Relaxed structures: amorphous Zn80Ga14In6 oxide

A learned potential made each cell by melting and quenching, and DFT then relaxed it at 0 K.

A cell of the glass, with its volume free (Ga7In3O53Zn38), relaxed in r2SCAN+rVV10:
101
Lattice="10.7186 0 0 0 10.7186 0 0 0 10.7186" pbc="T T T"
O 7.589 9.031 0.009
In 5.869 7.681 0.092
Zn 9.368 8.285 0.342
Ga 5.863 4.534 0.411
O 7.251 5.897 0.494
O 1.543 6.685 0.48
Zn 2.038 8.591 0.566
Zn 10.665 0.478 0.884
Ga 8.674 2.715 0.87
Zn 3.91 10.713 1.043
O 10.704 9.321 1.239
O 5.753 0.634 1.309
O 10.182 3.692 1.258
O 8.755 0.91 1.463
O 7.038 3.319 1.478
Zn 0.307 5.571 1.585
Zn 2.792 3.502 1.699
Zn 7.148 10.056 1.79
O 4.657 4.278 1.891
O 9.61 6.904 1.864
O 2.646 9.634 2.091
O 3.314 1.714 2.184
O 6.528 8.086 2.248
Zn 5.194 2.271 2.325
Zn 7.792 6.519 2.291
O 0.376 1.244 2.619
O 1.535 4.562 2.768
In 10.383 8.479 3.124
Zn 2.089 0.593 3.186
Ga 9.304 0.853 3.337
Zn 0.363 3.105 3.338
Zn 5.15 5.453 3.293
Zn 7.409 3.52 3.439
O 7.038 5.4 3.708
O 3.982 6.887 3.692
Zn 2.913 8.61 3.732
O 7.623 10.608 3.713
O 9.028 2.636 3.889
O 1.24 7.479 3.947
Zn 5.655 8.018 3.934
Zn 2.382 5.78 3.992
O 5.861 2.55 4.134
O 10.074 10.204 4.476
Zn 5.962 0.615 4.556
O 9.14 7.671 4.744
O 2.391 10.229 4.761
O 5.139 9.58 4.919
O 0.692 2.39 5.119
Zn 8.353 9.414 5.189
Zn 7.895 6.203 5.315
In 0.2 6.705 5.698
Zn 9.312 2.9 5.767
O 1.81 5.415 5.78
O 6.278 7.199 5.776
Zn 0.769 10.176 5.811
O 9.435 5.15 5.9
Zn 5.469 3.19 5.981
Zn 3.568 0.073 6.141
O 4.987 1.301 6.33
Ga 5.717 8.766 6.628
O 7.442 2.654 6.735
O 7.304 9.818 6.745
Ga 1.279 2.447 6.806
O 0.746 8.422 6.816
O 4.986 4.755 6.932
Zn 6.71 0.938 7.19
Zn 3.075 5.045 7.17
O 1.612 0.594 7.261
O 4.029 9.257 7.393
O 10.23 2.695 7.515
Zn 9.529 4.569 7.732
Zn 6.109 6.153 7.653
O 2.598 3.227 7.754
Zn 2.493 8.197 7.887
O 7.699 5.214 8.286
Zn 10.525 8.957 8.426
Zn 6.977 3.448 8.481
O 2.399 6.393 8.488
O 6.319 8.01 8.478
O 9.205 10.273 8.644
Zn 9.514 1.419 8.774
Ga 7.547 9.462 8.846
O 6.302 0.182 8.96
Ga 1.786 0.399 9.117
Zn 4.546 10.032 9.137
Zn 3.643 2.801 9.322
O 9.704 7.442 9.345
Zn 0.681 6.424 9.395
O 1.551 9.296 9.404
O 10.313 4.821 9.457
O 3.433 0.857 9.794
O 8.177 2.382 9.808
O 5.523 3.162 9.808
Zn 8.617 5.848 9.887
O 0.47 1.409 9.99
O 4.902 5.908 10.228
Zn 0.608 3.394 10.307
Zn 3.044 5.753 10.325
Zn 6.432 1.46 10.426
O 2.469 3.858 10.547
O 4.203 8.924 10.677

A cell of the glass, with its volume free (Ga7In3O54Zn39), relaxed in r2SCAN+rVV10:
103
Lattice="10.7998 0 0 0 10.7998 0 0 0 10.7998" pbc="T T T"
Ga 9.354 1.508 0.059
O 10.334 3.066 0.074
Zn 1.575 5.413 0.231
O 4.507 9.968 0.19
Zn 9.534 4.874 0.435
Zn 8.886 8.047 0.497
Ga 6.072 8.965 0.54
O 1.826 0.87 0.615
O 5.116 7.361 0.733
Zn 1.311 2.767 0.793
O 4.602 2.439 0.892
O 7.659 3.841 0.965
In 6.217 5.609 1.015
Zn 3.73 0.67 1.128
Zn 6.48 2.149 1.056
O 1.638 8.702 1.131
O 8.17 6.433 1.308
Zn 3.473 8.266 1.332
O 0.154 5.746 1.479
Zn 0.501 10.584 1.583
O 9.887 9.082 1.812
O 9.679 1.065 1.868
O 6.977 9.259 2.078
O 2.269 3.713 2.213
Zn 8.599 2.718 2.6
O 5.268 4.595 2.584
Zn 8.378 10.472 2.564
O 7.129 1.431 2.736
Ga 3.956 3.168 2.732
Ga 0.52 8.266 2.749
O 4.003 1.228 3.04
Zn 1.252 5.148 3
O 4.175 8.777 3.085
In 8.788 6.089 3.27
O 1.786 7.044 3.362
O 1.097 10.015 3.478
Zn 6.076 8.41 3.585
O 9.268 4.099 3.698
Zn 5.755 0.773 3.906
Zn 2.474 0.535 3.955
O 6.902 6.635 4.128
O 10.045 7.515 4.215
Ga 3.174 7.815 4.244
Ga 5.483 5.168 4.334
Zn 10.518 0.241 4.506
O 8.761 10.354 4.529
O 0.907 1.732 4.684
O 4.065 3.608 4.664
O 1.06 4.816 4.903
O 4.183 6.384 4.897
O 5.948 9.825 4.942
Zn 10.593 3.322 5.011
Zn 2.858 4.879 5.544
Zn 0.04 6.287 5.617
Zn 9.405 8.841 5.638
O 6.297 1.624 5.686
O 3.35 0.702 5.796
O 6.407 4.559 5.815
O 2.983 8.576 5.94
Zn 7.383 10.743 5.891
Zn 4.498 2.281 6.119
Zn 7.588 3.037 6.113
Zn 7.475 6.361 6.134
Zn 4.442 9.977 6.133
Zn 1.585 1.034 6.409
O 0.033 10.257 6.448
O 9.46 2.653 6.53
O 9.213 5.622 6.483
Zn 4.33 7.342 6.832
O 8.378 8.194 7.14
Zn 1.41 9.032 7.062
O 0.649 7.248 7.222
O 3.388 5.657 7.316
O 6.05 6.642 7.478
Zn 9.96 1.004 7.563
O 8.111 0.127 7.662
O 0.881 4.504 7.75
Zn 9.78 4.173 7.777
In 5.373 4.673 7.787
O 4.982 9.164 7.834
O 4.073 2.969 7.967
O 1.07 1.613 8.102
O 7.014 3.221 8.091
Ga 1.761 6.05 8.14
Zn 9.513 6.847 8.187
Zn 6.695 8.301 8.242
Zn 2.129 3.194 8.346
Zn 7.119 1.412 8.598
O 1.988 9.571 8.883
Zn 8.93 9.619 8.94
O 9.05 5.201 9.314
Zn 3.831 9.529 9.261
O 10.065 0.298 9.644
Zn 1.244 0.419 9.602
O 9.97 8.098 9.653
Zn 7.536 4.031 9.759
O 2.106 6.74 9.791
O 5.637 4.78 9.947
O 7.344 8.809 10.012
Zn 4.187 3.521 10.177
O 2.321 3.827 10.211
Zn 1.001 8.308 10.157
O 7.544 1.355 10.448

A cell of the glass, with its volume free (Ga7In3O54Zn39), relaxed in r2SCAN+rVV10:
103
Lattice="10.7764 0 0 0 10.7764 0 0 0 10.7764" pbc="T T T"
O 10.607 6.168 0.077
Zn 10.417 4.196 0.198
O 8.657 8.81 0.193
Ga 4.319 7.413 0.344
Zn 2.573 2.808 0.424
O 7.247 0.795 0.554
O 1.825 1.056 0.832
Zn 6.186 4.757 0.775
Zn 1.584 5.962 1.008
Zn 9.222 7.138 1.026
O 6.134 8.275 0.961
O 3.66 9.093 0.999
Zn 5.601 1.626 1.333
O 7.759 5.773 1.391
Ga 8.288 10.267 1.373
O 9.965 0.291 1.478
O 4.82 6.055 1.612
O 2.258 4.184 1.847
O 10.106 3.824 2.036
Zn 9.588 2.001 2.348
O 5.663 3.542 2.306
Zn 5.57 9.668 2.313
Zn 6.456 6.91 2.381
Zn 1.095 0.407 2.479
O 2.013 7.01 2.522
Ga 2.946 8.587 2.648
O 5.133 0.665 2.937
Zn 8.981 5.188 2.852
In 3.851 4.785 3.049
O 9.608 7.104 2.961
O 7.625 9.608 2.998
Zn 1.008 3.594 3.171
O 7.949 1.715 3.278
O 1.508 9.558 3.361
Zn 0.543 7.563 3.598
O 0.405 1.765 3.66
Ga 6.815 3.099 3.703
O 4.486 8.665 3.686
Zn 8.325 7.982 4.159
O 8.033 4.354 4.278
O 6.756 6.8 4.269
Zn 4.244 1.568 4.38
O 3.332 3.259 4.545
O 3.556 6.061 4.619
In 7.805 0.211 4.676
O 0.389 4.218 4.98
Zn 10.325 2.449 5.247
Zn 5.052 7.028 5.157
O 5.977 2.693 5.294
Zn 1.704 9.795 5.28
Zn 4.686 9.786 5.268
O 3.225 0.254 5.487
O 0.97 7.849 5.457
Ga 7.467 5.476 5.675
O 8.593 9.265 5.663
O 8.957 6.597 5.836
Zn 1.992 3.541 5.98
Zn 2.361 6.586 6.025
O 6.224 10.763 6.02
O 8.985 1.392 6.079
Zn 4.581 3.861 6.279
Zn 10.08 5.101 6.296
Zn 10.032 8.122 6.359
O 5.807 5.449 6.565
O 5.21 8.326 6.563
Zn 7.421 2.523 6.702
Zn 7.012 9.06 6.862
O 8.301 4.256 7.02
O 2.89 4.921 7.031
O 0.892 2.27 7.08
O 1.095 10.29 7.072
Zn 10.35 0.702 7.311
Zn 2.7 0.95 7.318
O 4.117 2.338 7.525
Zn 5.445 0.63 7.741
O 2.45 7.604 7.844
O 0.121 5.308 8.035
Zn 4.153 8.597 8.17
O 10.279 8.275 8.288
O 6.773 1.892 8.43
Zn 5.86 5.996 8.387
Ga 1.271 8.931 8.378
Zn 0.086 3.288 8.524
O 3.913 10.483 8.569
O 7.222 9.415 8.721
In 2.1 5.538 8.823
Zn 7.886 4.462 8.943
Zn 9.776 6.536 9.062
Zn 9.099 9.567 9.138
O 9.764 0.591 9.164
Zn 5.053 2.776 9.193
O 7.819 6.556 9.199
O 5.21 7.488 9.43
O 9.234 3.3 9.702
O 6 4.432 9.657
Zn 8.13 1.581 9.783
O 1.397 3.779 9.952
Ga 6.986 8.107 10.039
O 1.488 9.711 9.969
O 2.887 6.414 10.462
Zn 3.193 10.684 10.509
Zn 0.308 0.315 10.594
O 4.262 1.906 10.729

A cell of the glass, with its volume free (Ga7In3O55Zn40), relaxed in r2SCAN+rVV10:
105
Lattice="10.7981 0 0 0 10.7981 0 0 0 10.7981" pbc="T T T"
O 0.61 0.503 0.236
O 7.714 4.636 0.413
O 1.949 5.191 0.387
Zn 9.566 0.057 0.533
O 3.051 10.542 0.74
Zn 4.548 0.936 0.884
O 4.168 7.489 0.918
O 6.154 10.487 0.956
O 2.232 2.501 1.321
Zn 8.151 8.235 1.338
O 10.32 3.871 1.537
Zn 8.911 2.51 1.552
O 9.726 7.027 1.632
Zn 2.676 8.764 1.563
Ga 1.781 0.753 1.681
O 4.451 4.342 1.715
Zn 5.365 8.876 1.788
Zn 6.338 4.392 1.862
Zn 8.995 5.26 1.897
O 8.861 0.452 2.34
Zn 1.352 4.029 2.326
Zn 3.699 6.068 2.347
Zn 6.779 0.783 2.496
O 7.209 2.662 2.492
Zn 0.536 6.945 2.594
O 1.078 8.767 2.67
O 4.68 1.263 2.846
O 6.994 8.582 2.825
Zn 3.946 3.083 3.148
O 1.863 5.793 3.147
O 7.565 5.241 3.159
O 3.994 9.28 3.22
O 1.838 0.462 3.546
O 4.935 6.588 3.798
Zn 6.88 6.852 3.792
Ga 3.781 0.136 3.998
O 2.189 3.368 4.062
Ga 9.146 0.546 4.162
Zn 7.139 3.549 4.215
Ga 1.059 9.623 4.235
O 10.045 2.101 4.415
O 5.179 3.614 4.602
Zn 6.767 9.382 4.685
Zn 1.148 1.984 4.814
Zn 3.846 7.999 4.757
O 7.43 0.384 4.923
O 10.131 9.869 4.868
Zn 4.486 5.33 5.232
Zn 1.778 4.975 5.257
O 7.807 7.771 5.345
O 2.284 9.299 5.553
O 3.953 0.698 5.724
O 2.888 6.553 5.726
O 7.989 3.898 5.845
O 5.343 8.762 5.877
Zn 4.3 2.576 6
Ga 9.374 8.483 6.005
Zn 9.715 3.069 6.098
O 10.719 7.283 6.28
O 0.236 4.469 6.548
O 1.072 1.501 6.703
O 3.126 3.972 6.729
Zn 6.56 7.146 6.836
Zn 2.402 0.117 6.914
Zn 7.336 0.955 6.903
O 5.63 5.455 6.859
Ga 6.746 4.007 7.15
In 1.754 7.851 7.07
O 9.097 1.634 7.369
O 5.818 2.37 7.358
Zn 9.961 5.857 7.436
O 9.011 9.561 7.424
Zn 10.423 0.173 7.454
Zn 1.496 3.266 7.69
In 4.982 9.695 7.674
Zn 3.889 5.323 7.944
O 8.214 6.72 7.98
O 1.104 9.735 8.052
O 2.942 6.942 8.487
O 5.792 8.016 8.547
O 6.72 10.634 8.456
O 3.57 0.045 8.575
Zn 4.387 1.864 8.711
O 7.726 4.098 8.735
Zn 9.089 2.619 9.046
In 7.826 8.732 8.953
O 0.105 3.231 9.239
O 2.83 2.845 9.271
O 10.059 6.074 9.637
O 4.858 5.069 9.701
Ga 8.166 5.787 9.702
Zn 1.941 10.039 9.804
Zn 6.293 3.755 10.102
Zn 5.35 6.925 10.142
Zn 6.865 0.69 10.197
Zn 1.325 2.164 10.27
Zn 2.505 6.775 10.308
O 5.426 2.077 10.388
O 8.535 1.591 10.593
Zn 0.202 4.653 10.561
O 7.27 7.24 10.598
Zn 10.491 7.744 10.641
O 9.097 9.159 10.609
O 1.489 8.347 10.738
Zn 3.476 3.988 10.786

A cell of the glass, with its volume free (Ga7In3O55Zn40), relaxed in r2SCAN+rVV10:
105
Lattice="10.7967 0 0 0 10.7967 0 0 0 10.7967" pbc="T T T"
Ga 3.95 3.222 0.155
Zn 8.868 4.928 0.247
Ga 10.467 9.677 0.206
O 9.216 0.265 0.394
O 1.055 6.328 0.402
Zn 1.826 1.232 0.516
Zn 4.662 6.789 0.688
Zn 9.94 2.184 0.78
O 3.552 0.44 1.126
O 3.439 8.327 1.174
O 6.231 10.192 1.225
O 10.178 4.047 1.329
O 8.269 6.682 1.324
Zn 1.212 4.673 1.462
O 5.199 2.832 1.609
Zn 7.145 3.253 1.658
O 2.745 3.553 1.74
Zn 1.671 7.632 1.693
O 0.149 8.82 1.748
Ga 5.289 0.956 1.801
Zn 8.022 10.687 1.836
O 0.573 1.346 1.991
O 5.255 5.864 2.318
O 7.284 1.52 2.59
Zn 9.4 7.843 2.598
Zn 3.333 9.912 2.607
Ga 7.059 6.234 2.671
Zn 4.377 3.991 2.979
O 7.752 4.543 3.021
Zn 0.178 10.524 3.021
Zn 1.676 2.416 3.188
Zn 9.777 4.648 3.209
Zn 5.862 9.227 3.226
O 9.064 9.773 3.169
O 2.181 6.783 3.34
O 4.927 0.134 3.462
O 7.106 7.854 3.598
O 0.8 4.102 3.668
O 1.848 9.937 3.778
O 9.765 6.487 3.877
Zn 4.639 6.505 4.175
O 4.408 8.398 4.336
Ga 7.248 1.925 4.389
Ga 1.87 5.35 4.445
O 5.646 2.822 4.649
O 3.664 4.816 4.611
Zn 2.356 8.228 4.556
O 2.526 1.773 4.772
Zn 4.395 1.331 4.949
O 8.677 2.942 4.98
Ga 8.969 10.067 4.973
O 10.492 0.345 5.125
Zn 7.88 4.709 5.099
O 6.243 5.747 5.274
O 7.56 0.376 5.417
Zn 1.649 0.011 5.645
Zn 6.911 7.59 5.596
Zn 10.082 7.041 5.697
Zn 5.145 4.158 6.033
O 1.183 6.134 5.955
O 8.728 8.531 5.984
Zn 4.413 9.391 6.168
O 2.478 9.028 6.318
Zn 2.158 2.74 6.423
In 9.572 1.819 6.511
O 9.011 5.502 6.503
O 4.915 0.487 6.637
O 0.357 3.081 7.022
O 5.911 8.449 6.961
Zn 0.016 4.975 7.078
Zn 6.752 0.306 7.252
O 3.745 3.419 7.301
Zn 1.854 7.493 7.324
O 2.13 0.906 7.394
O 10.746 7.662 7.747
O 9.942 0.102 7.804
O 7.855 1.973 7.869
O 6.138 4.534 7.931
Zn 7.76 5.419 7.908
In 9.145 9.012 8.026
In 3.936 1.298 8.39
Zn 4.306 4.953 8.423
O 3.373 6.791 8.375
Zn 4.889 8.026 8.507
Zn 0.817 0.491 8.683
O 0.854 5.144 8.843
O 7.474 10.148 8.814
Zn 6.772 3.051 9.132
Zn 0.927 3.273 9.085
O 4.36 9.997 9.149
Zn 8.776 0.987 9.332
O 8.662 5.988 9.457
Zn 10.543 6.693 9.538
O 10.591 1.927 9.742
O 5.173 2.195 9.808
Zn 2.361 5.944 9.846
O 2.536 2.418 9.927
O 9.489 8.43 10.055
Zn 6.083 9.815 10.128
O 5.874 7.722 10.213
O 1.292 10.239 10.279
O 4.051 5.052 10.421
Zn 7.746 7.479 10.43
Zn 3.187 9.664 10.597
O 7.937 3.214 10.726

A cell of the glass, with its volume free (Ga7In3O55Zn40), relaxed in r2SCAN+rVV10:
105
Lattice="10.8251 0 0 0 10.8251 0 0 0 10.8251" pbc="T T T"
Ga 3.358 10.491 0.032
O 1.819 1.003 0.06
O 5.104 9.418 0.114
Zn 5.158 5.167 0.199
Zn 2.41 7.219 0.175
Zn 8.483 3.303 0.607
Zn 6.33 0.653 0.662
In 3.011 2.944 0.722
O 6.725 2.553 0.776
O 2.309 9.178 0.755
O 4.314 1.079 0.86
Zn 10.248 6.118 1.293
Zn 9.066 9.622 1.262
Zn 7.555 6.206 1.533
O 4.432 4.196 1.616
O 8.924 7.689 1.683
Ga 1.178 0.801 1.785
Zn 5.943 8.774 1.926
O 7.277 10.277 1.881
O 3.012 7.034 2.046
O 10.336 0.138 2.079
O 1.68 2.534 2.449
O 7.865 4.412 2.353
O 6.052 6.955 2.527
Zn 6.101 3.419 2.626
Ga 2.815 8.818 2.566
Zn 4.223 0.614 2.763
Zn 4.272 5.851 2.809
O 2.378 10.79 2.917
O 4.563 9.494 3.106
O 10.376 5.939 3.224
Zn 7.088 0.541 3.52
Zn 9.339 7.667 3.543
O 5.521 1.729 3.581
Zn 9.09 4.564 3.809
Ga 9.997 0.422 3.868
O 8.645 1.642 3.932
O 5.474 4.749 4.159
Ga 1.579 2.702 4.285
O 1.987 8.567 4.287
Zn 6.568 6.424 4.408
O 2.874 5.612 4.521
Zn 0.967 5.727 4.507
O 9.727 9.49 4.474
O 0.641 1.135 4.791
Zn 2.167 10.578 4.882
Zn 5.149 9.469 5.025
O 0.444 3.899 5.097
O 8.235 7.28 5.095
Zn 3.317 7.415 5.103
O 3.211 2.77 5.242
O 6.808 10.438 5.246
Ga 4.054 4.432 5.319
O 5.264 7.577 5.289
Zn 4.825 1.564 5.477
O 8.231 4.464 5.538
Zn 0.357 8.612 5.48
Zn 8.218 2.55 5.56
Zn 8.169 9.146 5.714
O 3.84 10.676 5.945
O 0.223 6.801 6.075
O 6.348 2.272 6.463
O 1.028 10.072 6.557
In 9.146 6.022 6.704
Zn 0.06 0.88 6.809
Zn 7.237 0.614 7.042
Zn 0.74 3.779 7.026
O 4.668 4.928 7.003
O 3.268 7.643 7.042
O 9.117 1.585 7.051
Zn 6.55 4.253 7.051
Zn 5.237 6.944 7.15
O 7.147 6.218 7.531
Zn 1.559 6.846 7.601
In 2.724 9.547 7.626
O 8.26 9.838 7.584
O 1.193 2.028 7.959
O 9.98 4.502 7.988
O 1.764 5.041 8.079
Zn 7.667 8.121 8.277
O 5.753 8.44 8.375
Zn 8.931 2.946 8.468
Zn 2.957 1.857 8.615
Zn 3.552 4.831 8.656
O 9.312 7.182 8.678
O 7.237 3.812 8.845
O 1.374 8.393 8.798
O 3.633 0.017 8.979
Zn 5.55 10.195 9.032
Zn 8.757 0.17 9.294
O 6.775 0.754 9.354
Zn 8.047 5.583 9.421
O 4.118 3.093 9.516
Zn 0.297 5.021 9.645
Ga 10.588 8.166 9.647
Zn 6.026 2.618 9.713
Zn 0.465 2.128 9.923
O 3.855 6.268 10
O 9.41 1.898 10.075
Zn 5.248 7.649 10.103
O 9.646 9.608 10.263
O 1.367 3.707 10.576
O 6.629 6.294 10.609
O 0.533 6.778 10.699
O 9.347 4.913 10.82
